Relaxed structures from a DFT study of MoCl4 adsorbed on Mo/N-terminated β-Mo2N(001)

They can include metastable forms and reference structures, such as a clean host or a free molecule. Learned potentials proposed many of the starting structures, and made any amorphous part.

A slab (Cl4Mo73N36, net moment 1.1 μB), relaxed in rev-vdW-DF2 with the first 72 atoms held:
113
Lattice="12.0037 0 0 -3.0009 9.0027 0 0 0 25" pbc="T T F"
Mo 1.511 1.5 6
Mo 7.512 1.5 6
Mo -1.49 4.501 6
Mo 4.511 4.501 6
Mo 1.51 7.502 6
Mo 7.512 7.502 6
N 0.01 0 6.094
N 6.012 0 6.094
N 3.011 3.001 6.094
N 9.013 3.001 6.094
N 0.01 6.002 6.094
N 6.012 6.002 6.094
Mo 4.511 1.5 6.188
Mo 10.513 1.5 6.188
Mo 1.511 4.501 6.188
Mo 7.512 4.501 6.188
Mo -1.49 7.502 6.188
Mo 4.511 7.502 6.188
Mo 3.011 0 7.997
Mo 9.013 0 7.997
Mo 0.01 3.001 7.997
Mo 6.012 3.001 7.997
Mo 3.011 6.002 7.997
Mo 9.013 6.002 7.997
N 1.511 1.5 8.091
N 7.512 1.5 8.091
N -1.49 4.501 8.091
N 4.511 4.501 8.091
N 1.51 7.502 8.091
N 7.512 7.502 8.091
Mo 0.01 0 8.185
Mo 6.012 0 8.185
Mo 3.011 3.001 8.185
Mo 9.013 3.001 8.185
Mo 0.01 6.002 8.185
Mo 6.012 6.002 8.185
Mo 4.511 1.5 9.993
Mo 10.513 1.5 9.993
Mo 1.511 4.501 9.993
Mo 7.512 4.501 9.993
Mo -1.49 7.502 9.993
Mo 4.511 7.502 9.993
N 3.011 0 10.088
N 9.013 0 10.088
N 0.01 3.001 10.088
N 6.012 3.001 10.088
N 3.011 6.002 10.088
N 9.013 6.002 10.088
Mo 1.511 1.5 10.182
Mo 7.512 1.5 10.182
Mo -1.49 4.501 10.182
Mo 4.511 4.501 10.182
Mo 1.51 7.502 10.182
Mo 7.512 7.502 10.182
Mo 0.01 0 11.99
Mo 6.012 0 11.99
Mo 3.011 3.001 11.99
Mo 9.013 3.001 11.99
Mo 0.01 6.002 11.99
Mo 6.012 6.002 11.99
N 4.511 1.5 12.084
N 10.513 1.5 12.084
N 1.511 4.501 12.084
N 7.512 4.501 12.084
N -1.49 7.502 12.084
N 4.511 7.502 12.084
Mo 3.011 0 12.178
Mo 9.013 0 12.178
Mo 0.01 3.001 12.178
Mo 6.012 3.001 12.178
Mo 3.011 6.002 12.178
Mo 9.013 6.002 12.178
N 0.005 0.005 14.047
N 3.024 2.989 14.049
N 9 3.012 14.05
N 0.015 5.995 14.047
Mo 1.506 1.476 14.142
Mo -1.485 4.526 14.146
N 6.011 6.003 14.054
Mo 1.494 7.492 14.137
Mo 7.53 7.512 14.142
N 3.012 9 14.053
Mo 7.507 1.5 14.159
Mo 4.517 4.499 14.159
Mo -1.49 7.502 14.243
Mo 4.54 1.522 14.251
Mo 10.512 1.52 14.253
Mo 1.511 4.481 14.253
Mo 7.483 4.479 14.25
Mo 4.512 7.502 14.263
Mo 6.047 0.016 16.047
Mo 0.011 3.001 15.961
Mo 3.02 3.035 16.039
Mo 6.013 3.002 15.965
Mo 9.003 2.968 16.039
Mo 3.023 6.005 15.969
Mo 5.977 5.987 16.047
Mo 6 9 15.97
Mo -0.046 6.042 16.126
Mo 9.029 6.029 16.073
Mo -2.939 8.958 16.126
Mo -0.007 8.975 16.071
N 1.514 1.552 16.24
N 10.508 4.447 16.245
N 1.575 7.486 16.229
N 7.447 7.516 16.235
N 7.503 1.513 16.357
N 4.521 4.489 16.357
Mo -1.489 7.502 18.135
Cl 3.2 0.169 18.53
Cl 8.826 5.834 18.534
Cl 11.836 0.195 18.574
Cl 0.192 5.809 18.574

A slab (Cl4Mo73N36, net moment 0.9 μB), relaxed in rev-vdW-DF2 with the first 72 atoms held:
113
Lattice="12.0037 0 0 -3.0009 9.0027 0 0 0 25" pbc="T T F"
Mo 1.511 1.5 6
Mo 7.512 1.5 6
Mo -1.49 4.501 6
Mo 4.511 4.501 6
Mo 1.51 7.502 6
Mo 7.512 7.502 6
N 0.01 0 6.094
N 6.012 0 6.094
N 3.011 3.001 6.094
N 9.013 3.001 6.094
N 0.01 6.002 6.094
N 6.012 6.002 6.094
Mo 4.511 1.5 6.188
Mo 10.513 1.5 6.188
Mo 1.511 4.501 6.188
Mo 7.512 4.501 6.188
Mo -1.49 7.502 6.188
Mo 4.511 7.502 6.188
Mo 3.011 0 7.997
Mo 9.013 0 7.997
Mo 0.01 3.001 7.997
Mo 6.012 3.001 7.997
Mo 3.011 6.002 7.997
Mo 9.013 6.002 7.997
N 1.511 1.5 8.091
N 7.512 1.5 8.091
N -1.49 4.501 8.091
N 4.511 4.501 8.091
N 1.51 7.502 8.091
N 7.512 7.502 8.091
Mo 0.01 0 8.185
Mo 6.012 0 8.185
Mo 3.011 3.001 8.185
Mo 9.013 3.001 8.185
Mo 0.01 6.002 8.185
Mo 6.012 6.002 8.185
Mo 4.511 1.5 9.993
Mo 10.513 1.5 9.993
Mo 1.511 4.501 9.993
Mo 7.512 4.501 9.993
Mo -1.49 7.502 9.993
Mo 4.511 7.502 9.993
N 3.011 0 10.088
N 9.013 0 10.088
N 0.01 3.001 10.088
N 6.012 3.001 10.088
N 3.011 6.002 10.088
N 9.013 6.002 10.088
Mo 1.511 1.5 10.182
Mo 7.512 1.5 10.182
Mo -1.49 4.501 10.182
Mo 4.511 4.501 10.182
Mo 1.51 7.502 10.182
Mo 7.512 7.502 10.182
Mo 0.01 0 11.99
Mo 6.012 0 11.99
Mo 3.011 3.001 11.99
Mo 9.013 3.001 11.99
Mo 0.01 6.002 11.99
Mo 6.012 6.002 11.99
N 4.511 1.5 12.084
N 10.513 1.5 12.084
N 1.511 4.501 12.084
N 7.512 4.501 12.084
N -1.49 7.502 12.084
N 4.511 7.502 12.084
Mo 3.011 0 12.178
Mo 9.013 0 12.178
Mo 0.01 3.001 12.178
Mo 6.012 3.001 12.178
Mo 3.011 6.002 12.178
Mo 9.013 6.002 12.178
N 0.014 0.004 14.037
Mo 1.475 1.542 13.952
N 3.012 2.996 14.039
N 0.009 6.006 14.039
Mo 1.546 7.461 13.953
N 3.007 8.999 14.037
N 9.012 3.003 14.081
N 6.013 6 14.081
Mo 7.483 1.484 14.196
Mo 4.58 1.565 14.246
Mo -1.485 4.544 14.195
Mo 4.506 4.458 14.195
Mo -1.559 7.438 14.246
Mo 7.541 7.519 14.196
Mo 10.523 1.496 14.273
Mo 1.51 4.502 14.283
Mo 7.512 4.501 14.278
Mo 4.501 7.507 14.273
Mo 0.005 2.998 15.938
Mo 3.016 6.005 15.939
Mo 9.013 0 15.979
N 1.454 1.558 16.019
Mo 6.052 3.027 15.988
Mo 8.973 5.976 15.988
N 1.567 7.444 16.019
Mo 3.011 0 16.066
Mo 6.014 0.065 16.109
Mo 3.073 3.005 16.109
Mo 9.042 2.98 16.064
Mo -0.052 5.998 16.11
Mo 5.983 6.023 16.064
Mo 9.01 8.938 16.109
N 7.547 1.518 16.359
N 4.55 4.506 16.358
N 10.475 4.497 16.357
N 7.478 7.485 16.358
Mo 0.009 9.002 18.285
Cl 5.475 0.035 18.567
Cl 3.025 2.468 18.563
Cl -0.004 6.533 18.563
Cl -2.455 8.969 18.567
